Relaxed crystal structures

Co3H2 (I4/mmm), relaxed in PBE:
{"group": "I4/mmm", "cell": {"a": 2.669, "c": 10.669}, "sites": [["Co", "2a", 0, 0, 0], ["H", "4d", 0, 0.5, 0.25], ["Co", "4e", 0, 0, 0.3514]]}

FeCo2P2 (C2/m), relaxed in PBE:
{"group": "C2/m", "cell": {"a": 8.973, "b": 3.329, "c": 3.981, "beta": 96.3}, "sites": [["Fe", "2a", 0, 0, 0], ["Co", "4i", 0.2702, 0, 0.7585], ["P", "4i", 0.3901, 0, 0.3029]]}

FeCo2Si2 (I4/mmm), relaxed in PBE:
{"group": "I4/mmm", "cell": {"a": 3.605, "c": 9.724}, "sites": [["Fe", "2a", 0, 0, 0], ["Co", "4d", 0, 0.5, 0.25], ["Si", "4e", 0, 0, 0.383]]}
